Relaxed structures: amorphous SiO2/HfO2 with an oxide layer of 75% Nd and 25% Ge

Each slab has the added oxide between SiO2 below and HfO2 above. Learned potentials melted, quenched and relaxed it. DFT then relaxed only its middle, for up to 12 steps.

A slab (Ge2Hf24Nd6O109Si24), relaxed in r2SCAN:
165
Lattice="10.5 0 0 0 10.5 0 0 0 30" pbc="T T F"
O 0.666 5.363 5.498
O 9.705 2.914 5.58
O 4.953 0.424 5.938
O 2.442 7.147 5.867
O 10.183 0.298 6.007
O 7.594 1.298 6.018
O 0.193 8.203 6.104
O 2.316 9.972 6.104
Si 10.303 4.247 6.313
O 4.221 5.457 6.346
Si 0.956 6.766 6.321
Si 9.18 1.547 6.356
O 5.508 2.968 6.473
Si 6.073 1.426 6.62
O 6.653 5.391 6.611
O 4.506 8.368 6.566
Si 0.749 9.684 6.57
Si 3.874 9.891 6.641
O 9.153 5.271 6.772
Si 3.725 6.947 6.803
Si 5.353 4.503 6.99
O 0.578 3.699 7.634
Si 7.882 5.614 7.617
O 0.909 6.389 7.92
O 9.308 1.839 7.955
O 6.154 0.969 8.186
O 0.769 9.697 8.203
O 3.804 10.355 8.205
O 7.91 7.113 8.267
O 3.369 6.848 8.4
O 5.13 4.514 8.611
Si 10.492 2.656 8.73
O 7.689 4.542 8.838
O 1.204 1.643 9.108
Si 2.011 6.292 9.106
Si 4.909 0.551 9.155
Si 1.025 0.078 9.539
Si 6.329 4.671 9.684
O 2.217 4.838 9.82
O 4.388 1.884 9.928
Si 7.697 7.154 9.919
O 9.903 3.349 10.047
O 6.429 6.153 10.324
O 1.459 7.249 10.304
O 5.292 10.061 10.318
O 2.312 10.143 10.464
O 10.241 10.473 10.518
O 7.293 8.562 10.557
O 8.998 6.567 10.668
O 6.214 3.605 10.864
Si 4.922 2.687 11.219
Si 5.929 9.006 11.338
Si 2.39 4.453 11.403
Si 10.076 3.301 11.659
O 3.774 3.706 11.691
O 4.931 7.872 11.784
O 1.166 3.559 11.942
Si 1.52 7.106 11.918
Si 10.078 0.309 12.122
Si 2.333 9.977 12.077
O 9.596 1.88 12.245
O 2.516 5.852 12.229
Si 9.156 6.149 12.246
O 9.231 4.514 12.312
O 5.431 1.831 12.461
O 2.088 8.457 12.545
O 1.151 0.392 12.708
O 0.12 6.761 12.669
O 6.287 9.887 12.706
O 9.275 9.684 12.849
O 3.638 0.009 12.882
O 7.956 6.672 13.169
Si 5.193 0.46 13.275
Nd 5.533 6.274 13.257
O 4.262 5.146 14.621
Nd 7.996 8.819 14.553
O 5.143 0.654 14.846
O 5.924 7.839 14.848
O 8.39 0.693 14.982
Nd 2.701 0.537 15.31
O 0.608 1.939 15.421
O 3.054 8.338 15.464
O 0.555 9.752 15.512
Ge 9.979 0.619 15.657
O 3.059 2.906 15.742
O 6.558 4.092 15.922
O 0 5.076 15.994
Nd 0.922 7.418 16.061
O 9.098 7.509 16.072
Hf 4.535 4.352 16.326
Hf 1.275 3.616 16.359
Hf 4.761 8.387 16.381
Nd 7.002 1.829 16.58
Nd 8.271 5.395 16.761
O 6.344 9.831 16.915
O 2.583 5.142 17.085
O 5.082 6.428 17.124
O 3.428 10.127 17.265
O 9.512 0.712 17.353
O 5.024 2.505 17.593
O 8.441 3.37 17.994
O 0.997 8.43 18.212
O 1.27 3.149 18.306
O 4.82 8.47 18.585
O 8.335 9.125 18.733
Hf 10.209 9.986 18.719
O 4.612 4.589 18.889
Hf 6.351 9.889 18.86
Hf 2.468 4.782 19.036
O 7.32 6.276 18.996
Ge 3.244 10.063 18.994
O 1.653 0.435 19.109
O 6.976 1.288 19.061
Hf 5.212 6.524 19.102
O 0.772 5.819 19.347
O 4.597 0.535 19.589
Hf 5.047 2.6 19.553
Hf 8.394 2.62 19.796
O 3.251 6.499 19.811
O 9.822 1.014 19.982
Hf 1.468 7.525 19.988
Hf 1.073 2.13 20.067
Hf 8.288 7.63 20.051
O 2.985 3.168 20.338
O 2.874 9.019 20.376
O 6.652 3.483 20.459
O 10.129 3.491 20.517
O 6.623 8.559 20.49
O 10.15 8.551 20.462
O 1.35 2.22 22.137
O 4.853 2.217 22.133
O 8.352 2.221 22.132
O 1.359 7.47 22.119
O 4.853 7.468 22.13
O 8.352 7.471 22.123
O 1.358 4.745 22.322
O 4.856 4.745 22.323
O 8.356 4.748 22.32
O 1.357 10 22.316
O 4.858 9.996 22.329
O 8.355 9.998 22.323
Hf 3.107 3.629 22.616
Hf 6.606 3.631 22.612
Hf 10.105 3.633 22.617
Hf 3.105 8.882 22.608
Hf 6.606 8.883 22.613
Hf 10.106 8.886 22.602
Hf 1.355 0.965 23.717
Hf 4.857 0.968 23.718
Hf 8.356 0.969 23.716
Hf 1.359 6.222 23.706
Hf 4.857 6.216 23.713
Hf 8.357 6.221 23.708
O 3.105 2.261 24.092
O 6.604 2.262 24.087
O 10.099 2.265 24.094
O 3.108 5.071 24.138
O 6.607 5.069 24.136
O 10.108 5.076 24.136
O 3.1 7.514 24.083
O 6.609 7.511 24.085
O 10.107 7.516 24.073
O 3.102 10.319 24.137
O 6.609 10.319 24.144
O 10.108 10.321 24.134

A slab (Ge2Hf24Nd6O109Si24), relaxed in r2SCAN:
165
Lattice="10.5 0 0 0 10.5 0 0 0 30" pbc="T T F"
O 6.724 8.22 5.442
O 9.567 7.525 5.464
O 1.742 6.793 5.92
O 4.538 7.1 5.963
Si 8.147 7.855 6.232
Si 0.199 6.823 6.442
Si 5.357 8.448 6.381
O 7.968 3.675 6.612
O 10.166 5.298 6.692
Si 3.17 6.574 6.692
O 4.016 9.436 6.723
O 6.979 1.038 6.905
O 5.403 3.307 6.892
O 3.407 5.007 6.943
O 8.493 9.266 7.014
O 7.877 6.436 7.076
Si 6.842 2.643 7.24
Si 8.683 5.002 7.298
O 6.141 8.973 7.738
Si 7.304 10.127 7.725
O 0.11 7.643 7.844
Si 4.506 4.257 7.859
O 3.148 7.397 8.097
Si 3.329 9.028 8.171
O 1.824 9.548 8.421
O 5.345 5.358 8.773
O 6.963 2.756 8.85
O 3.683 3.305 8.87
O 8.854 4.557 8.871
Si 0.592 8.653 9.008
O 7.638 0.006 9.252
O 9.391 1.949 9.498
O 1.54 2.139 9.478
O 4.172 9.455 9.487
O 10.077 9.801 9.491
Si 8.304 3.2 9.594
Si 3.023 2.458 10.047
O 1.017 7.699 10.247
O 7.059 6.152 10.334
Si 8.678 9.828 10.278
Si 0.251 2.313 10.417
Si 5.54 5.706 10.357
O 8.348 8.292 10.487
O 3.853 1.171 10.602
Si 3.66 10.089 10.885
O 0.075 3.846 11.013
O 4.625 6.843 11.082
O 8.057 3.594 11.17
O 5.397 4.389 11.298
Si 7.983 7.001 11.338
O 2.128 9.745 11.278
O 2.848 3.345 11.393
O 9.29 6.055 11.565
O 8.634 0.105 11.696
Si 1.377 8.34 11.69
O 0.571 1.516 11.769
Si 9.307 4.481 11.778
O 4.519 9.307 12.06
Ge 4.181 3.781 12.406
Si 4.174 7.717 12.375
O 2.539 7.473 12.484
O 7.214 7.311 12.679
O 0.141 8.46 12.654
Si 8.912 0.27 13.269
Si 1.115 1.477 13.31
O 5.202 2.669 13.316
O 9.059 4.218 13.402
O 3.553 4.865 13.537
O 2.615 1.053 13.615
O 10.476 0.366 13.8
O 8.184 1.63 13.803
O 4.552 7.354 13.912
Hf 6.973 3.351 14.027
O 0.881 2.893 14.108
O 8.323 9.59 14.257
O 0.774 5.745 14.386
Ge 10.412 4.251 14.623
Hf 2.721 6.191 14.722
Nd 6.712 7.722 14.75
Nd 0.041 8.425 14.876
Nd 4.249 1.116 15.25
O 6.573 4.883 15.173
O 8.879 6.724 15.343
O 6.408 2.291 15.603
O 2.215 7.947 15.672
Nd 7.919 0.668 16.066
O 9.655 3.832 16.127
O 5.956 9.876 16.246
O 10.123 0.009 16.341
O 2.792 5.099 16.302
O 2.323 0.325 16.415
O 4.042 2.671 16.886
Si 8.705 6.882 16.927
Si 0.897 0.66 17.05
O 7.36 7.812 17.037
Nd 6.121 3.865 17.279
O 9.981 7.802 17.403
O 0.791 2.191 17.661
Nd 2.874 8.806 17.724
Hf 2.762 3.83 17.83
O 7.999 2.633 18.014
O 8.517 5.571 17.956
Hf 9.737 3.697 18.184
Hf 6.187 9.234 18.263
O 4.477 10.436 18.328
O 7.984 10.473 18.332
O 0.944 4.806 18.386
O 4.348 4.851 18.476
O 0.891 10.224 18.476
O 4.9 7.736 18.604
Hf 9.471 9.082 18.97
O 2.432 7.329 19.376
O 2.74 2.355 19.505
O 7.635 8.194 19.47
O 6.023 2.364 19.639
Hf 7.8 1.425 19.813
O 9.792 2.334 19.781
Hf 4.425 1.144 19.898
Hf 0.978 6.12 19.934
Hf 4.293 6.25 19.855
Hf 1.079 1.217 19.954
Hf 8.085 6.338 19.988
O 9.967 7.515 20.093
O 9.61 4.971 20.309
O 6.248 5.528 20.294
O 6.216 10.36 20.288
O 9.727 10.395 20.444
O 2.685 5.076 20.481
O 2.686 10.464 20.463
O 0.956 1.062 22.041
O 4.467 1.064 22.038
O 7.961 1.069 22.038
O 0.964 6.312 22.034
O 4.459 6.314 22.036
O 7.96 6.317 22.033
O 0.961 3.783 22.23
O 4.46 3.785 22.226
O 7.96 3.79 22.233
O 0.959 9.035 22.231
O 4.46 9.036 22.235
O 7.959 9.04 22.23
Hf 2.71 4.901 22.517
Hf 6.209 4.903 22.516
Hf 9.712 4.901 22.516
Hf 2.709 10.149 22.521
Hf 6.21 10.155 22.523
Hf 9.709 10.155 22.522
Hf 0.96 2.316 23.624
Hf 4.461 2.317 23.62
Hf 7.96 2.317 23.625
Hf 0.959 7.562 23.619
Hf 4.459 7.564 23.622
Hf 7.959 7.567 23.618
O 2.712 1.02 23.991
O 6.214 1.022 23.999
O 9.707 1.021 23.999
O 2.711 3.462 24.047
O 6.208 3.465 24.045
O 9.711 3.464 24.048
O 2.71 6.268 23.991
O 6.209 6.271 23.99
O 9.712 6.271 23.988
O 2.706 8.711 24.05
O 6.21 8.713 24.048
O 9.708 8.712 24.047

A slab (Ge2Hf24Nd6O109Si24), relaxed in r2SCAN:
165
Lattice="10.5 0 0 0 10.5 0 0 0 29" pbc="T T F"
O 8.241 4.316 5.157
O 5.349 4.508 5.289
O 0.232 5.026 5.276
O 10.277 2.437 5.678
O 2.716 5.594 5.69
O 0.695 7.567 5.747
Si 9.689 3.949 5.862
O 0.072 10.287 5.925
Si 6.854 4.629 5.972
O 8.18 1.117 6.119
Si 1.188 6.043 6.094
O 2.595 9.152 6.106
Si 3.985 4.705 6.215
O 5.634 1.477 6.338
Si 0.996 9.025 6.413
Si 9.772 1.103 6.477
O 3.477 3.138 6.454
O 6.851 6.189 6.481
O 5.046 8.304 6.918
Si 7.044 1.832 7.033
O 6.988 3.467 7.123
Si 4.295 1.884 7.151
Si 3.743 9.258 7.255
Si 5.669 6.847 7.421
O 3.729 0.395 7.468
O 9.613 4.097 7.49
O 4.532 5.652 7.465
O 0.929 5.877 7.705
O 0.747 9.041 8.024
O 9.845 1.242 8.128
O 7.288 1.22 8.53
O 4.702 2.615 8.535
Si 10.188 5.199 8.528
O 3.22 8.6 8.648
O 8.946 6.193 8.812
O 6.398 7.083 8.846
Si 8.71 1.218 9.286
Si 1.814 9.197 9.299
O 1.684 0.292 9.618
Si 7.695 6.649 9.737
O 0.244 4.462 9.834
Si 4.362 2.948 10.043
O 8.834 2.58 10.165
O 3.896 4.489 10.195
O 8.883 10.41 10.179
O 3.207 2.042 10.695
O 8.125 7.887 10.659
Si 10.06 3.392 10.834
O 7.352 5.43 10.799
O 1.79 8.546 10.825
Si 1.847 1.249 10.915
O 5.693 2.595 10.905
O 0.654 2.285 11.223
Si 8.308 9.4 11.306
Si 3.858 5.237 11.644
O 4.573 6.637 11.649
O 6.842 9.746 11.832
O 9.447 4.302 12.043
O 1.932 0.303 12.228
Si 7.944 4.913 12.227
O 2.326 5.252 12.251
Si 2.308 9.179 12.27
Si 5.646 2.965 12.467
O 9.382 9.283 12.484
O 3.898 9.189 12.623
O 4.605 4.189 12.665
Nd 5.919 7.989 12.757
O 7.14 3.6 12.852
O 7.839 6.072 13.346
O 5.377 1.87 13.594
Si 1.871 4.866 13.742
O 1.615 8.803 13.688
O 0.942 3.53 13.788
O 1.038 6.159 14.374
Nd 10.101 9.85 14.459
Nd 3.803 10.341 14.701
O 3.028 4.699 14.846
O 7.928 0.416 14.95
O 2.488 1.779 15.016
O 5.821 9.09 15.036
Nd 7.08 2.517 15.155
Nd 9.186 6.301 15.24
Ge 0.885 2.803 15.417
O 8.265 8.415 15.415
Ge 1.879 7.237 15.559
Si 7.24 9.646 15.635
O 3.396 8.023 15.668
O 0.012 1.319 15.826
Hf 3.796 3.114 15.807
O 5.554 4.116 15.851
O 10.096 4.179 15.897
O 0.315 8.065 15.863
O 5.141 1.393 15.974
O 1.801 3.279 16.965
O 6.89 9.973 17.238
O 1.621 6.418 17.269
Nd 5.353 7.919 17.326
O 6.967 6.058 17.374
O 6.939 2.695 17.589
O 4.201 9.988 17.624
O 4.242 5.959 17.654
O 9.569 6.326 17.66
O 9.481 9.748 17.695
O 1.497 9.764 17.66
O 4.264 2.849 17.811
Hf 0.182 0.887 17.924
Hf 5.706 4.545 17.895
Hf 0.213 4.579 17.865
Hf 5.495 1.047 17.978
O 9.781 2.745 17.995
Hf 0.288 8.094 18.013
Hf 8.099 6.295 19.149
O 6.99 8.033 19.149
O 1.744 1.232 19.17
Hf 8.188 2.742 19.23
O 1.739 4.566 19.249
Hf 2.972 6.287 19.163
Hf 8.074 9.721 19.185
Hf 2.916 9.775 19.155
Hf 2.888 2.887 19.284
O 6.982 0.943 19.41
O 7.04 4.505 19.447
O 1.721 7.953 19.403
O 4.197 8.032 19.52
O 9.534 4.615 19.614
O 9.492 8.026 19.648
O 9.508 0.919 19.66
O 4.239 1.055 19.667
O 4.292 4.526 19.703
O 3.111 2.782 21.308
O 8.36 2.775 21.309
O 3.109 6.277 21.308
O 8.359 6.279 21.308
O 3.108 9.776 21.307
O 8.359 9.778 21.309
O 0.39 2.777 21.504
O 5.638 2.777 21.506
O 0.388 6.273 21.505
O 5.638 6.279 21.503
O 0.386 9.775 21.505
O 5.639 9.778 21.505
Hf 4.527 1.026 21.789
Hf 9.775 1.027 21.791
Hf 4.524 4.528 21.791
Hf 9.775 4.524 21.791
Hf 4.524 8.028 21.79
Hf 9.774 8.024 21.79
Hf 1.862 2.776 22.894
Hf 7.112 2.776 22.895
Hf 1.862 6.274 22.894
Hf 7.11 6.277 22.893
Hf 1.861 9.775 22.892
Hf 7.113 9.777 22.895
O 0.717 1.027 23.317
O 3.159 1.028 23.26
O 5.966 1.026 23.32
O 8.409 1.03 23.266
O 0.715 4.525 23.321
O 3.158 4.53 23.267
O 5.965 4.528 23.318
O 8.406 4.528 23.263
O 0.718 8.025 23.315
O 3.159 8.027 23.265
O 5.967 8.029 23.317
O 8.41 8.027 23.267

A slab (Ge2Hf24Nd6O109Si24), relaxed in r2SCAN:
165
Lattice="10.5 0 0 0 10.5 0 0 0 29" pbc="T T F"
O 6.974 1.133 5.061
O 4.211 0.313 5.242
O 1.548 0.157 5.285
O 9.504 0.503 5.251
O 8.792 3.213 5.251
Si 8.408 1.641 5.649
O 10.424 8.464 5.779
Si 5.689 0.572 5.912
O 9.564 5.928 5.899
Si 0.152 10.073 5.944
Si 2.854 0.858 5.957
O 3.076 2.492 6.032
Si 8.686 4.574 6.196
O 7.142 5.053 6.178
O 6.045 9.573 6.406
Si 9.586 7.378 6.676
O 4.683 4.481 6.794
O 8.088 7.968 6.775
O 5.433 1.809 6.948
Si 4.251 2.934 7.094
Si 5.97 5.375 7.241
O 8.391 1.663 7.284
O 5.741 6.997 7.32
Si 6.633 8.383 7.319
O 2.651 0.529 7.567
O 0.504 2.255 7.622
O 0.215 10.229 7.58
O 9.149 4.119 7.69
Si 9.465 2.589 8.086
Si 1.196 0.878 8.201
O 10.138 7.206 8.209
O 3.826 2.789 8.633
O 6.43 4.784 8.677
O 6.766 9.087 8.761
O 9.082 2.404 9.628
O 1.762 4.173 9.717
O 1.417 0.789 9.759
Si 9.956 7.128 9.794
Si 3.254 3.552 9.981
Si 5.852 4.476 10.134
O 4.273 4.835 10.17
O 8.469 7.633 10.166
O 10.102 5.597 10.26
Si 7.245 8.662 10.253
O 5.956 2.917 10.605
O 0.545 8.014 10.652
Si 0.709 4.591 10.861
O 5.989 7.984 11.001
Nd 3.05 0.396 11.214
Si 9.298 2.343 11.215
O 6.701 5.322 11.246
O 7.638 9.91 11.216
O 3.239 2.608 11.264
O 9.765 0.842 11.572
O 10.452 3.377 11.582
O 7.96 2.648 12.085
O 1.491 5.31 12.069
Si 0.67 8.643 12.14
Si 6.327 2.554 12.155
O 3.701 8.672 12.242
Si 5.107 7.932 12.344
Si 8.813 10.269 12.262
O 1.437 9.978 12.397
O 4.821 6.336 12.743
O 9.601 8.885 12.677
O 5.703 1.226 12.771
Si 6.146 5.377 12.769
O 5.845 3.821 13.178
O 1.206 7.546 13.273
Si 1.199 5.877 13.53
O 8.323 0.461 13.65
O 5.782 8.431 13.783
O 7.141 6.046 13.854
O 10.32 5.669 14.298
O 9.891 2.621 14.432
O 2.494 5.539 14.439
Nd 3.288 7.901 14.667
Nd 6.237 0.234 14.829
Si 9.359 1.177 14.83
O 3.727 10.167 14.851
Ge 6.753 7.361 15.089
Nd 9.898 8.272 15.225
O 10.353 10.485 15.191
O 7.585 8.924 15.363
Nd 9.15 4.346 15.651
Ge 3.17 0.928 15.85
Nd 3.506 4.086 15.818
O 8.15 1.507 15.936
O 1.923 2.142 15.875
O 5.173 6.92 15.878
O 4.691 1.908 15.983
O 8.175 6.621 16.046
O 1.445 7.591 16.025
O 3.162 5.611 17.525
O 3.057 0.445 17.577
O 10.043 3.068 17.644
O 10.107 5.689 17.627
O 6.502 0.415 17.726
O 6.591 2.958 17.849
O 10.003 8.252 17.77
O 10.087 0.564 17.871
O 3.191 3.009 17.936
O 6.605 5.641 17.864
Hf 1.351 7.009 17.93
O 3.228 8.165 17.857
O 6.601 8.157 17.906
Hf 8.277 1.588 18.046
Hf 1.244 1.722 18.054
Hf 4.926 6.907 18.078
Hf 8.309 6.887 18.133
Hf 4.944 1.716 18.184
Hf 10.12 4.34 19.29
Hf 3.098 9.523 19.334
Hf 6.563 9.546 19.336
Hf 10.085 9.591 19.321
Hf 6.631 4.308 19.368
Hf 3.1 4.401 19.378
O 1.381 5.474 19.438
O 1.42 0.223 19.472
O 4.771 0.211 19.545
O 8.289 0.173 19.529
O 8.415 5.443 19.587
O 4.804 5.473 19.567
O 1.269 2.92 19.719
O 8.389 2.906 19.733
O 1.334 8.192 19.694
O 4.91 2.938 19.826
O 4.867 8.171 19.804
O 8.371 8.18 19.797
O 3.103 9.314 21.449
O 10.105 9.315 21.45
O 3.099 4.066 21.454
O 6.61 4.064 21.457
O 10.107 4.066 21.457
O 6.611 9.314 21.451
O 3.101 1.537 21.649
O 6.607 1.536 21.646
O 3.105 6.786 21.649
O 6.603 6.784 21.645
O 10.102 6.785 21.65
O 10.104 1.538 21.651
Hf 1.353 2.653 21.941
Hf 4.854 2.651 21.933
Hf 8.355 2.655 21.938
Hf 1.353 7.9 21.931
Hf 4.855 7.901 21.934
Hf 8.354 7.902 21.932
Hf 3.102 0.062 23.036
Hf 6.606 0.065 23.036
Hf 10.103 0.062 23.037
Hf 3.102 5.314 23.041
Hf 6.603 5.317 23.04
Hf 10.103 5.315 23.043
O 1.355 4.019 23.417
O 4.851 4.019 23.405
O 8.358 4.02 23.415
O 1.356 9.265 23.406
O 4.855 9.269 23.404
O 8.357 9.269 23.407
O 1.353 1.208 23.467
O 4.854 1.21 23.459
O 8.353 1.212 23.465
O 1.352 6.462 23.464
O 4.855 6.462 23.467
O 8.35 6.463 23.464

A slab (Ge2Hf24Nd6O109Si24), relaxed in r2SCAN:
165
Lattice="10.5 0 0 0 10.5 0 0 0 29" pbc="T T F"
O 7.656 1.917 5.225
O 2.867 2.865 5.189
O 5.545 3.432 5.156
O 0.218 3.483 5.151
O 0.972 0.906 5.288
O 0.403 8.743 5.345
O 8.999 10.304 5.344
O 10.279 6.094 5.462
O 8.203 4.44 5.561
Si 1.363 2.436 5.678
Si 7.058 3.302 5.773
Si 9.795 4.607 5.912
O 2.228 7.192 5.874
Si 0.024 10.211 5.866
Si 4.264 2.882 6.036
Si 7.805 0.562 6.09
Si 0.621 7.326 6.085
O 6.435 10.212 6.085
O 4.045 9.175 6.335
O 4.459 1.349 6.564
Si 3.308 7.849 6.883
Si 5.028 10.358 6.868
O 4.31 6.599 7.173
O 1.403 2.57 7.3
O 6.815 3.069 7.344
O 4.238 3.925 7.293
O 10.083 4.404 7.523
O 0.079 10.281 7.503
O 8.265 0.832 7.635
O 2.075 5.135 7.705
O 0.199 7.421 7.669
Si 3.682 5.298 7.927
Si 1.043 3.939 8.1
O 2.537 8.238 8.272
O 5.268 10.115 8.447
Si 9.358 0.05 8.556
Si 6.682 3.049 8.95
O 9.029 9.063 9.131
Si 10.292 7.964 9.161
O 6.212 4.508 9.365
O 5.55 1.946 9.484
O 8.19 2.923 9.516
O 3.889 5.551 9.496
O 3.127 0.154 9.595
O 0.524 3.489 9.596
Si 4.782 0.508 9.7
O 9.876 1.052 9.713
Si 2.592 9.082 9.676
O 1.007 8.771 10.004
Si 9.672 2.635 10.084
O 9.858 6.858 10.241
Si 5.31 5.433 10.326
O 6.111 6.762 10.632
O 3.463 8.406 10.896
O 5.223 10.373 11.109
O 4.877 4.571 11.605
O 9.566 2.963 11.657
Nd 7.687 7.644 11.89
Nd 0.834 6.816 12
Si 4.439 9.217 12.038
O 9.654 0.63 12.672
O 0.017 8.654 12.736
O 5.639 8.469 12.824
O 9.258 6.204 12.95
Si 9.411 2.172 13.061
Si 4.241 4.58 13.075
O 3.405 9.871 13.057
O 3.312 6.027 13.235
O 3.261 3.353 13.312
Si 9.67 9.763 13.54
O 8.163 9.188 13.717
O 7.993 2.37 13.793
O 0.174 2.713 13.957
O 5.446 4.659 14.121
Nd 3.203 1.273 14.177
O 1.128 5.285 14.172
O 5.513 1.044 14.632
Si 2.538 6.018 14.682
Ge 8.981 6.19 14.675
Si 0.476 3.963 14.939
O 7.308 6.583 14.876
O 10.461 10.14 14.916
Ge 6.907 1.967 15.149
Nd 6.266 9.106 15.188
O 9.484 4.584 15.34
O 2.087 7.46 15.264
O 9.773 7.374 15.677
O 3.366 5.206 15.789
Hf 5.801 5.503 15.889
O 5.054 7.326 15.973
Hf 0.675 8.731 16.038
O 7.662 0.671 16.13
O 6.819 3.409 16.133
O 1.398 3.504 16.136
O 2.626 0.638 16.188
Hf 3.066 3.73 17.403
O 7.209 5.8 17.547
Nd 8.669 3.869 17.616
O 7.246 8.894 17.61
O 1.866 9.039 17.62
O 4.489 2.106 17.741
O 4.785 5.09 17.72
Nd 3.386 7.202 17.715
O 9.834 9.015 17.721
O 9.673 1.784 17.802
O 4.547 9.356 17.809
Hf 8.478 0.146 17.913
O 9.868 5.813 17.905
Hf 3.158 0.411 18.046
Hf 8.448 7.304 18.195
O 2.172 5.135 18.396
O 2.074 2.369 18.489
O 6.956 0.516 19.119
O 7.021 3.67 19.244
Hf 5.824 9.08 19.304
Hf 0.422 1.869 19.412
Hf 5.635 2.16 19.41
Hf 5.918 5.452 19.371
Hf 0.605 5.696 19.45
Hf 0.665 9.004 19.413
O 1.725 0.198 19.55
O 7.083 7.285 19.634
O 1.755 7.361 19.576
O 4.616 7.281 19.698
O 9.658 0.167 19.821
O 10.113 3.778 19.763
O 4.516 0.345 19.878
O 4.527 3.834 19.933
O 9.713 7.387 19.873
O 0.424 2.047 21.513
O 5.673 2.046 21.511
O 0.425 5.547 21.515
O 5.675 5.548 21.514
O 0.425 9.046 21.513
O 5.675 9.046 21.514
O 3.146 2.045 21.708
O 8.396 2.044 21.707
O 3.146 5.543 21.709
O 8.397 5.543 21.709
O 3.147 9.042 21.709
O 8.396 9.043 21.709
Hf 4.259 0.294 21.996
Hf 9.51 0.294 21.996
Hf 4.26 3.793 21.997
Hf 9.511 3.793 21.997
Hf 4.261 7.293 21.998
Hf 9.511 7.295 21.997
Hf 1.674 2.042 23.097
Hf 6.923 2.042 23.097
Hf 1.674 5.542 23.099
Hf 6.925 5.542 23.099
Hf 1.675 9.04 23.099
Hf 6.924 9.041 23.097
O 0.378 0.296 23.47
O 2.82 0.292 23.519
O 5.628 0.297 23.47
O 8.07 0.292 23.52
O 0.378 3.796 23.471
O 2.82 3.792 23.523
O 5.629 3.796 23.469
O 8.07 3.792 23.521
O 0.378 7.297 23.473
O 2.819 7.29 23.521
O 5.628 7.296 23.472
O 8.069 7.291 23.521
